Relaxed structures from a DFT study of interstitial H near the interface of amorphous Al2O3 on amorphous InGa3Zn2O8

They can include metastable forms and reference structures, such as a clean host or a free molecule. Learned potentials proposed many of the starting structures, and made any amorphous part.

A periodic cell (Al104Ga60HIn20O316Zn40, charge -1), relaxed in HSE06:
541
Lattice="11 11 0 -11 11 0 0 0 25.3497" pbc="T T T"
Al 0.408 0.8 0.037
Ga -2.7 3.864 0.141
O -3.189 9.395 0.238
O 7.92 9.211 0.292
O 0.254 9.915 0.286
Ga -2.687 14.912 0.263
O 0.32 20.879 0.305
In 2.497 3.88 0.395
In 2.527 14.925 0.408
Zn -3.748 11.273 0.533
O -5.441 7.248 0.694
O 5.58 7.158 0.664
Zn -7.442 11.684 0.653
Zn 3.537 11.704 0.677
Ga -1.454 9.121 0.942
Zn 8.229 11.865 0.89
Ga 5.534 16.269 0.934
Ga -1.387 20.078 0.908
Ga 3.411 7.314 0.973
Ga -5.487 16.232 0.954
Ga 3.463 18.359 0.975
O 3.656 5.446 1.118
O -2.07 16.494 1.08
O 3.679 16.488 1.128
O -2.059 5.343 1.243
In -0.064 6.19 1.224
O 1.492 7.725 1.177
O -5.197 14.201 1.2
O 5.747 14.23 1.182
In -0.02 17.19 1.211
O 1.535 18.689 1.167
O -2.075 2.748 1.58
O -2.007 13.871 1.624
Zn -0.11 2.901 1.715
O -7.704 10.128 1.748
O 3.265 10.137 1.745
O -7.967 13.311 1.675
O 2.939 13.325 1.677
Zn -0.059 13.893 1.676
O 0.341 12.005 1.754
O 0.444 1.045 1.877
Zn -9.528 9.606 1.901
Zn 1.425 9.679 1.887
O 6.563 11.477 2.046
O -2.007 10.509 2.188
O 9.13 10.518 2.188
O -4.744 11.366 2.2
O -1.141 7.784 2.325
O 0.737 15.507 2.344
O -1.091 18.766 2.327
O 0.706 4.504 2.364
Ga -4.965 13.11 2.624
Ga 6.069 13.12 2.576
O 3.926 7.811 2.735
Zn -2.686 17.41 2.735
O -5.012 5.546 2.773
Zn -2.713 6.437 2.769
O -7.071 7.835 2.768
O -5.028 16.522 2.781
O -3.762 8.022 3.081
O 7.261 7.989 3.096
Ga -0.71 11.384 3.142
Zn -2.388 3.754 3.191
Ga 10.392 11.348 3.241
Ga -5.389 7.314 3.335
Ga 5.617 7.308 3.305
In 7.323 10.02 3.318
Zn -2.306 14.649 3.317
Ga 3.837 9.891 3.448
Ga -8.178 13.016 3.445
Ga -7.128 9.895 3.461
In -3.698 10.03 3.451
Ga 2.829 13.031 3.458
O 0.381 9.835 3.603
O 0.446 20.791 3.632
O 4.667 13.535 3.831
O 0.951 6.751 3.919
O 7.28 13.503 3.943
O -6.347 13.558 3.869
Zn -6.234 15.589 3.914
Zn 4.783 15.583 3.882
O 0.971 17.735 3.937
Ga -0.305 8.084 3.96
O -3.727 13.436 3.958
Ga -0.286 19.062 3.972
Ga 1.259 4.84 4.087
O 2.864 11.373 4.144
Ga 1.27 15.836 4.08
O -8.108 11.367 4.159
O -0.958 1.804 4.349
O -2.313 5.26 4.306
Zn 2.805 7.159 4.291
O 5.449 9.784 4.296
O -1.002 12.835 4.298
O -2.313 16.244 4.296
Zn 2.821 18.147 4.311
O -5.558 9.761 4.391
O 1.783 2.982 4.566
O 1.762 13.972 4.572
O 3.106 5.241 4.683
O 3.119 16.214 4.665
O 8.594 10.668 4.919
O -8.006 8.92 5.039
O 2.989 8.937 5.007
O -2.396 10.674 4.981
O 5.168 7.241 5.138
Zn 1.605 10.335 5.121
O -5.835 7.222 5.165
Zn -9.349 10.327 5.157
Ga -2.701 12.512 5.236
Ga 8.305 12.523 5.184
Ga 5.491 13.467 5.539
O -0.985 8.022 5.636
Ga -5.519 13.467 5.569
O -5.102 15.276 5.626
O 5.895 15.276 5.61
O -0.978 19.018 5.643
O 0.524 4.702 5.83
O 0.524 15.702 5.824
Zn -0.315 2.925 5.89
Ga 4.667 8.877 5.927
Zn -0.307 13.921 5.875
Ga -6.352 8.854 5.975
O 6.649 12.176 6.108
In -3.195 4.974 6.2
O -4.36 12.177 6.154
In -3.204 15.994 6.202
Zn 4.792 5.897 6.415
Zn 4.8 16.856 6.419
O -2.263 2.866 6.503
In 2.443 3.87 6.514
O -2.247 13.859 6.511
In 2.44 14.868 6.512
Zn -0.259 6.342 6.591
Zn -0.256 17.336 6.594
In -1.901 9.563 6.715
In 9.092 9.579 6.675
O 0.584 10.294 6.704
O -6.952 13.453 6.746
O 4.054 13.456 6.719
O 0.578 21.305 6.705
O -6.452 10.44 6.997
O 4.563 10.45 6.955
O -3.92 9.17 7.242
O 7.079 9.175 7.215
Ga -4.687 10.823 7.406
Ga 6.329 10.837 7.373
O 0.962 2.485 7.458
O -1.823 5.724 7.471
O 1.319 7.068 7.489
O 0.957 13.484 7.455
O -1.822 16.72 7.469
O 1.3 18.077 7.506
O 3.624 5.101 7.737
O -4.7 6 7.668
O 3.605 16.098 7.736
O -4.699 17.021 7.655
O -6.78 8.044 7.791
O 4.227 8.051 7.754
Ga 0.854 8.759 7.795
Zn -9.509 11.611 7.777
Zn 1.482 11.61 7.771
Ga 0.833 19.769 7.799
O -2.158 11.255 8.107
O 8.83 11.259 8.08
Ga 4.438 12.928 8.428
O -0.89 8.847 8.481
Ga -6.562 12.923 8.454
In -2.964 13.224 8.497
In 8.042 13.226 8.487
O -0.912 19.882 8.487
Ga 3.87 9.783 8.622
Zn 2.869 6.709 8.71
Ga -7.139 9.779 8.665
O -4.88 12.173 8.722
O 6.12 12.179 8.693
Zn 2.858 17.703 8.708
In -4.833 7.817 8.789
In 6.17 7.833 8.774
O -8.964 9.523 8.916
O 2.054 9.514 8.915
O -7.851 11.732 8.882
O 3.152 11.73 8.855
Ga -5.566 15.841 8.94
Ga 5.447 15.83 8.96
O -3.88 3.989 9.092
O -3.888 14.999 9.063
Ga 0.37 2.743 9.227
Zn -2.224 5.129 9.242
Ga 0.367 13.746 9.225
Zn -2.232 16.137 9.241
O -1.347 3.221 9.543
O -1.351 14.223 9.546
O -5.519 9.704 9.631
O 5.475 9.713 9.61
O 4.471 14.298 9.643
O 0.251 0.869 9.693
O 0.263 11.873 9.695
O -6.524 14.307 9.652
Ga 9.587 10.934 9.781
Ga -1.407 10.954 9.809
O 1.596 3.958 9.867
Ga -1.508 7.915 9.931
O 1.594 14.955 9.871
Ga -1.513 18.923 9.934
O -6.143 6.292 9.979
O 4.851 6.306 9.969
O -3.227 7.319 9.981
O -3.23 18.321 9.975
O -0.948 6.239 10.382
Zn -9.071 11.042 10.364
Zn 1.952 11.046 10.355
O -0.947 17.245 10.373
O 2.093 6.906 10.646
Zn -4.7 11.246 10.574
Zn 6.291 11.255 10.557
O -2.777 12.026 10.585
O 8.22 12.016 10.564
O 2.097 17.905 10.647
Ga 3.077 3.351 10.838
Ga 3.075 14.344 10.838
O -1.215 9.481 10.998
O -1.219 20.482 11.005
In 0.713 5.396 11.212
In 0.711 16.405 11.214
O -8.012 9.789 11.336
O 2.981 9.793 11.352
O -8.559 12.745 11.507
O 2.444 12.738 11.515
In -1.84 2.591 11.693
Zn -3.157 6.304 11.75
In -1.837 13.61 11.697
Ga 4.441 6.365 11.774
Zn -3.163 17.32 11.751
Ga 4.441 17.354 11.779
Ga 2.2 8.273 11.908
Ga 2.2 19.274 11.909
O -0.025 3.545 12.083
O -2.81 4.444 12.148
O 3.576 4.66 12.05
O -5.666 12.017 12.08
O 5.332 12.011 12.079
O -0.03 14.568 12.083
O 3.578 15.649 12.053
O -2.818 15.456 12.151
O -4.92 6.901 12.425
O 6.077 6.91 12.427
Zn -7.306 11.14 12.525
Zn 3.701 11.123 12.551
O -0.695 1.049 12.829
Ga 1.08 1.527 12.801
O -0.687 12.063 12.825
Ga 1.095 12.512 12.817
Ga -1.141 9.098 12.853
Ga -1.144 20.109 12.868
O 3.499 7.464 12.992
O -2.494 7.838 12.97
O 0.629 8.321 12.998
O 3.502 18.46 12.987
O -2.498 18.846 12.976
O 0.631 19.328 13
O 0.666 5.644 13.308
O 0.673 16.655 13.315
Ga -4.794 12.847 13.427
Ga 6.205 12.837 13.432
O 2.001 11.047 13.54
O -9.002 11.054 13.506
Ga -4.25 8.23 13.555
Ga 6.747 8.233 13.572
O -2.952 13.101 13.624
O 8.046 13.091 13.622
O 6.008 14.646 13.704
O -4.995 14.651 13.706
Al -3.166 4.08 13.839
Zn 4.134 4.135 13.784
O -4.419 10.024 13.796
O 6.562 10.026 13.805
Al -3.171 15.092 13.841
Zn 4.137 15.121 13.786
Al 0.154 4.059 13.856
Al 0.155 15.068 13.85
O 1.381 2.791 14.037
O 1.378 13.795 14.041
Al 0.727 7.063 14.285
Al 0.724 18.075 14.294
O -1.28 10.019 14.439
O 9.715 10.016 14.465
O -1.463 4.021 14.605
Ga -1.54 11.94 14.582
Ga 9.454 11.932 14.594
O -1.462 15.035 14.605
O -3.488 5.599 14.801
Al -7.231 7.5 14.83
Al 3.767 7.505 14.839
O -3.499 16.602 14.811
O 4.217 5.705 15.03
O 4.225 16.703 15.022
O -5.202 7.605 15.11
O 5.783 7.607 15.118
O -7.556 9.308 15.086
O 3.423 9.3 15.122
Al -8.924 10.475 15.139
O -5.461 12.348 15.132
O 5.528 12.347 15.135
Al 2.062 10.47 15.18
O 2.115 6.817 15.282
O -0.645 7.279 15.332
Al -4.497 10.831 15.329
Al 6.487 10.826 15.344
O 2.119 17.82 15.283
O -0.65 18.278 15.339
O 3.328 3.434 15.517
O 3.331 14.433 15.524
Al -5.102 5.784 15.638
Al -2.202 6.482 15.734
Al -5.114 16.797 15.651
Al -2.21 17.491 15.732
Al 1.515 2.52 15.812
Al 1.516 13.522 15.819
O -0.424 1.914 15.877
O 0.854 4.302 15.859
Al 2.555 5.135 15.861
Al -1.014 8.992 15.938
O -2.91 11.377 15.916
O 8.073 11.382 15.92
O -0.432 12.915 15.874
O 0.863 15.301 15.874
Al 2.563 16.138 15.859
O 0.708 9.656 16.039
O -8.655 11.966 16.034
Al -1.013 19.987 15.978
O 0.751 20.636 15.991
O -2.689 8.207 16.096
O 2.334 11.969 16.053
O -2.714 19.201 16.091
Al -6.169 13.698 16.171
Al 4.831 13.692 16.185
Al -1.147 3.562 16.388
Al -1.153 14.563 16.381
O -5.201 9.788 16.535
O 5.784 9.784 16.548
O -5.146 15.128 16.495
O 5.862 15.124 16.496
Al -6.867 9.347 16.741
Al -4.349 8.203 16.752
Al 6.641 8.209 16.783
Al 4.121 9.342 16.783
O -1.949 5.181 16.938
O -1.963 16.186 16.941
O -2.839 2.871 16.972
O -6.907 7.636 17.008
O 4.099 7.628 17.03
O -2.846 13.876 16.964
O -4.25 6.367 17.184
O -4.269 17.368 17.206
Al -3.615 4.422 17.373
Al -3.627 15.428 17.372
Al -2.958 12.213 17.483
Al 8.024 12.207 17.493
O 2.638 5.298 17.606
O -8.03 10.202 17.612
O 2.933 10.201 17.623
O 2.652 16.308 17.605
O -6.596 12.95 17.666
O 4.402 12.936 17.676
Al 1.223 20.635 17.718
O 1.636 2.583 17.755
Al 1.194 9.624 17.773
O 1.634 13.58 17.766
Al -8.226 12.033 17.897
Al 2.771 12.03 17.918
O -0.761 20.112 17.964
O -0.728 9.127 18.115
Al 2.919 17.983 18.141
O -0.579 3.48 18.2
Al 2.923 6.965 18.152
O 1.474 7.958 18.231
O -0.585 14.482 18.183
O 1.471 18.988 18.246
Al 1.267 4.34 18.343
O -4.375 11.612 18.344
Al 1.267 15.346 18.319
O 6.631 11.594 18.372
O 9.476 11.822 18.427
Al 0.026 1.805 18.501
O -4.054 8.523 18.478
O 6.939 8.518 18.517
O -9.988 11.227 18.519
O -1.54 11.832 18.465
Al 0.019 12.813 18.514
O 0.204 16.749 18.53
O 0.205 5.736 18.611
O 0.983 11.222 18.571
Al -3.662 6.821 18.949
Al -1.44 16.078 18.926
Al -1.446 5.061 18.982
Al -0.167 7.446 18.962
Al -3.668 17.814 18.974
Al -0.159 18.438 18.951
O -3.394 4.78 19.094
O -1.917 6.863 19.099
O -3.406 15.783 19.095
O -1.914 17.877 19.092
Al 9.541 10.236 19.229
Al 5.245 12.521 19.22
Al -5.771 12.552 19.217
Al -1.451 10.275 19.342
Al -4.543 10.035 19.398
Al 6.464 9.985 19.548
O -6.213 9.339 19.597
O 4.739 9.354 19.582
O -7.538 11.95 19.649
O 3.474 11.932 19.671
O 3.547 6.774 19.771
O 3.509 17.807 19.772
O 1.952 4.241 20.069
O -4.98 6.419 20.069
O 6.039 6.415 20.135
O 6.056 13.895 20.14
O 1.94 15.262 20.06
O 0.557 1.867 20.231
O -2.949 10.142 20.216
O 8.125 10.181 20.228
O 0.56 12.907 20.226
O -4.919 13.856 20.171
Al -9.896 11.124 20.416
Al 1.079 11.163 20.463
Al -4.785 15.65 20.542
Al 6.219 15.684 20.531
O -0.332 21.087 20.523
Al -6.007 7.834 20.603
Al 4.968 7.838 20.586
O 2.174 9.746 20.591
O -8.758 9.753 20.599
O -5.276 11.418 20.608
O -1.112 15.722 20.648
O -1.133 4.69 20.709
O 0.275 7.518 20.672
Al -7.096 10.498 20.656
Al 3.859 10.464 20.678
O 5.778 11.448 20.652
O 0.308 18.424 20.669
Al 3.018 5.483 20.829
O -0.472 10.351 20.768
Al 3.023 16.49 20.808
Al 1.35 3.032 21.234
Al 1.397 14.022 21.228
O 4.42 4.533 21.379
O 6.376 8.755 21.357
O 4.443 15.599 21.368
Al 0.122 5.853 21.547
Al 1.801 8.169 21.534
O -4.636 8.611 21.507
Al -4.317 12.702 21.549
Al 6.642 12.811 21.52
Al 0.158 16.785 21.547
Al 1.855 19.119 21.502
O 1.889 6.275 21.918
O -7.306 8.189 21.86
O 3.692 8.224 21.865
Al -3.328 9.642 21.884
Al 7.749 9.656 21.891
O -2.646 13.377 21.949
O -3.741 4.907 22.03
O 8.295 13.381 22.028
O -3.733 15.863 22.029
O 1.909 17.216 21.955
Al -2.043 15.231 22.092
Al -2.088 4.168 22.151
O -8.303 13.383 22.241
O 2.759 13.454 22.248
O -10.049 11.327 22.259
O 1.093 11.433 22.255
Al -0.346 20.989 22.319
O 0.533 4.009 22.414
H 9.495 11.242 22.43
O 0.484 14.95 22.381
O -7.073 10.938 22.494
O 3.98 10.91 22.49
Al -0.3 10.236 22.59
Al -6.836 14.306 22.636
Al 4.192 14.407 22.649
O -1.818 19.89 22.632
O -1.839 9.153 22.736
O -1.112 6.141 22.754
O -3.923 11.147 22.756
O -5.33 13.412 22.845
O 5.646 13.459 22.828
O -1.132 16.905 22.819
O 7.126 11.097 22.895
O 0.875 8.857 23.041
Al -8.566 11.758 23.024
Al 2.567 11.825 23.04
O 0.898 19.777 22.976
O 5.05 6.389 23.341
Al -4.342 5.822 23.429
O -5.915 6.435 23.403
Al -4.394 16.743 23.42
Al -1.679 7.552 23.53
Al -6.719 7.938 23.466
Al 4.272 7.908 23.476
Al -5.584 10.849 23.476
Al 8.552 12.268 23.483
Al 5.432 10.8 23.563
Al -2.248 12.745 23.567
Al -1.69 18.382 23.566
O -1.643 3.898 23.939
O -0.937 11.579 23.895
O -1.678 14.59 23.932
O -3.352 7.182 24.01
O -3.374 18.064 23.993
Al 0.106 4.034 24.088
O 5.49 9.107 24.095
O -5.548 9.181 24.089
Al 0.093 14.967 24.059
O -6.922 14.453 24.399
O 4.082 14.532 24.404
O 2.943 8.03 24.628
O -8.04 8.067 24.621
O -8.914 11.585 24.704
O 2.123 11.555 24.686
Al -5.253 13.619 24.75
Al 5.703 13.579 24.749
Al 1.13 19.403 24.746
O -4.312 4.72 24.85
Al 1.098 8.405 24.782
O 9.714 11.804 24.77
O 7.492 13.13 24.763
O -4.337 15.567 24.803
O -5.781 11.841 24.939
O 5.062 11.893 24.877
O -3.44 12.965 24.867
O -0.616 18.675 24.95
O 0.979 5.243 25.005
O -0.708 7.744 25.009
Al -4.381 8.226 25.031
O 0.962 16.158 24.988
Al 6.678 8.173 25.065
O 0.577 13.62 25.092
O 0.64 2.7 25.153
Al 0.438 11.77 25.241
